Relaxed surfaces of Li2Mn3Si3O10 (C2/c)

Miller indices refer to the conventional cell with roughly a = 16.1 Å, b = 4.9 Å, c = 10.6 Å, beta = 93.3°. A slab's termination, or an adsorbate's site, needn't be the most stable one. Unless it was free, the lattice is the bulk crystal's, which may come from another functional.

A (10-1) slab (12 Li, 18 Mn, 60 O and 18 Si atoms), relaxed in r2SCAN:
108
Lattice="4.8388 0 0 0 18.5385 0 0 0 26.7156" pbc="T T F"
O 2.365 0.672 7.453
Mn 3.636 5.7 7.533
O 2.334 7.229 7.455
O 0.054 9.941 7.453
Mn 3.622 14.969 7.533
O 0.085 16.498 7.455
Li 3.72 2.372 7.568
Li 3.538 11.641 7.568
O 4.782 4.139 7.68
O 2.476 13.408 7.68
Mn 3.529 8.794 8.419
Mn 3.729 18.063 8.418
Si 1.604 1.259 8.732
O 2.072 2.869 8.741
Si 0.815 10.528 8.732
O 0.347 12.138 8.741
O 4.829 1.295 8.765
Si 1.508 6.916 8.826
O 4.736 6.962 8.799
O 2.429 10.565 8.765
Si 0.912 16.186 8.826
O 2.522 16.231 8.799
Si 0.927 4.029 8.979
Si 1.492 13.298 8.979
O 1.962 5.33 9.079
O 0.457 14.599 9.079
O 2.206 7.747 10.021
O 0.213 17.017 10.021
O 2.312 0.636 10.074
O 0.108 9.905 10.074
O 0.124 3.9 10.351
O 2.295 13.169 10.351
Li 3.741 6.589 10.468
Li 3.517 15.858 10.468
Mn 3.78 2.165 10.654
Mn 3.478 11.434 10.655
Mn 1.024 8.676 11.496
Mn 1.395 17.945 11.497
Li 0.95 4.791 11.872
Li 1.47 14.061 11.872
O 4.707 0.888 12.033
O 4.762 6.864 12
O 2.551 10.157 12.033
O 2.496 16.133 12
O 2.639 3.148 12.104
O 4.619 12.417 12.105
O 2.811 5.513 13.201
O 4.447 14.782 13.199
O 2.341 0.306 13.289
Si 3.306 3.941 13.346
O 0.078 9.575 13.289
Si 3.952 13.21 13.346
Si 3.952 0.319 13.37
Mn 1.21 2.13 13.358
O 0.078 3.953 13.427
Si 3.89 6.764 13.358
Si 3.306 9.588 13.37
Mn 1.21 11.399 13.358
O 2.341 13.222 13.427
Si 3.368 16.033 13.358
O 2.811 8.016 13.516
O 4.447 17.285 13.515
O 4.619 1.111 14.611
O 2.64 10.381 14.611
O 2.552 3.371 14.683
O 4.762 6.664 14.716
O 4.707 12.641 14.683
O 2.496 15.933 14.715
Li 0.949 8.736 14.843
Li 1.47 18.007 14.844
Mn 1.024 4.853 15.219
Mn 1.396 14.122 15.219
Mn 3.478 2.094 16.061
Mn 3.781 11.364 16.061
Li 3.741 6.939 16.247
Li 3.517 16.208 16.247
O 2.296 0.359 16.365
O 0.124 9.629 16.364
O 0.108 3.624 16.642
O 2.312 12.893 16.642
O 2.206 5.781 16.694
O 0.214 15.051 16.694
O 1.963 8.198 17.637
O 0.457 17.468 17.637
Si 1.493 0.231 17.737
Si 0.927 9.5 17.736
Si 1.508 6.612 17.89
O 4.737 6.567 17.917
O 2.522 15.836 17.917
Si 0.912 15.881 17.89
O 0.347 1.391 17.975
Si 0.815 3.001 17.984
O 2.43 2.964 17.951
O 2.072 10.66 17.975
O 4.829 12.233 17.951
Si 1.605 12.27 17.984
Mn 3.529 4.735 18.297
Mn 3.729 14.004 18.297
O 2.477 0.121 19.035
O 4.782 9.39 19.035
Li 3.538 1.888 19.147
Li 3.72 11.157 19.147
Mn 3.637 7.829 19.182
Mn 3.622 17.098 19.182
O 0.055 3.587 19.263
O 2.334 6.299 19.26
O 2.365 12.856 19.263
O 0.086 15.569 19.26

A (11-1) slab (12 Li, 18 Mn, 60 O and 18 Si atoms), relaxed in r2SCAN with the first 38 atoms held:
108
Lattice="8.2983 0 0 -1.9337 11.3434 0 0 0 27.0427" pbc="T T F"
Mn 3.444 0.912 11.394
Mn 2.477 6.584 11.394
O 6.056 5.23 11.913
Li 5.481 7.111 11.859
O 1.446 1.635 12.025
O 2.251 8.69 11.956
Mn 0.205 9.205 12.098
Li 6.291 1.641 12.331
O 4.528 2.517 12.361
Mn 1.084 3.647 12.362
O 0.729 5.837 12.43
O 4.665 9.268 12.733
O -1.582 10.74 12.782
Si 1.432 0.57 13.249
O 7.392 3.262 13.2
O 3.653 6.923 13.242
Si 3.271 8.499 13.212
O 0.947 11.169 13.213
Si 6.467 4.578 13.332
Si 5.374 10.412 13.711
O 6.383 0.385 13.843
Si 4.045 3.077 13.794
O 2.596 3.821 13.83
Si 0.272 6.491 13.831
O -0.11 8.067 13.801
O 5.125 4.251 14.261
O 7.176 5.723 14.31
O 2.814 9.154 14.613
Mn 4.393 0 14.681
O 0.949 1.13 14.682
Li 7.484 2.006 14.712
Mn 3.339 5.785 14.945
O 4.031 2.013 15.017
O 1.293 6.301 15.087
O 5.786 9.761 15.13
Li 6.36 7.88 15.183
Mn 2.033 2.735 15.648
Mn 1.066 8.407 15.648
O 3.596 6.838 7.705
Mn 5.294 3.233 7.911
O 0.814 11.305 7.867
O 5.94 1.075 8.114
O 7.273 3.582 8.092
Mn 2.339 1.781 8.229
O 2.155 3.718 8.192
Mn 1.852 7.508 8.248
Li 5.616 11.317 8.168
Li 7.328 5.497 8.311
O 6.185 7.228 8.547
O -0.14 8.87 8.541
Si 4.676 6.558 8.832
O 5.068 4.966 8.942
Si 0.892 10.138 8.942
O 0.399 1.356 8.982
O 2.306 9.33 8.959
O 0.872 5.97 9.172
Si 7.837 2.68 9.304
Si 1.64 4.546 9.446
Si 6.797 8.509 9.414
O 5.804 9.796 9.46
Si 5.471 1.227 9.627
O 4.111 2.166 9.622
O 6.605 2.256 10.344
O 0.425 3.707 10.25
O 4.215 7.205 10.285
Mn 3.847 9.421 10.305
O 0.417 10.638 10.433
Li 0.583 0.069 10.465
O 5.306 0.059 10.712
O 2.702 4.691 10.688
Mn 4.67 4.042 10.779
O -1.108 7.955 10.894
Li -0.551 6.093 10.982
O 4.625 7.049 16.142
O -0.003 3.503 16.213
Li 4.084 9.006 16.151
O 0.836 10.5 16.172
Li 4.89 3.41 16.436
Mn -1.198 10.949 16.36
O 3.149 4.294 16.638
Mn -0.392 5.479 16.617
O -0.628 7.584 16.756
O 7.244 1.24 16.905
O 3.247 11.084 16.872
Si -0.042 2.425 17.422
O 1.445 1.783 17.516
O 5.913 5.092 17.483
O 2.253 8.799 17.503
Si 1.84 10.382 17.466
Si 5.045 6.461 17.588
Si 5.939 0.823 17.891
O 5.02 2.183 17.965
O -1.393 9.828 18.036
Si 2.738 4.827 18.087
O 1.199 5.39 18.241
Si -1.089 8.257 18.203
O 3.635 6.143 18.474
O 5.745 7.563 18.549
Mn 3.139 1.721 18.735
Li 5.953 3.657 18.713
O 7.731 3.05 18.839
Mn 1.724 7.445 18.823
O 1.402 11.142 18.786
O 6.426 0.219 19.243
O 2.789 3.702 19.3
O -0.051 7.878 19.373
Li 5.815 10.437 19.36
Mn 0.863 3.936 19.7
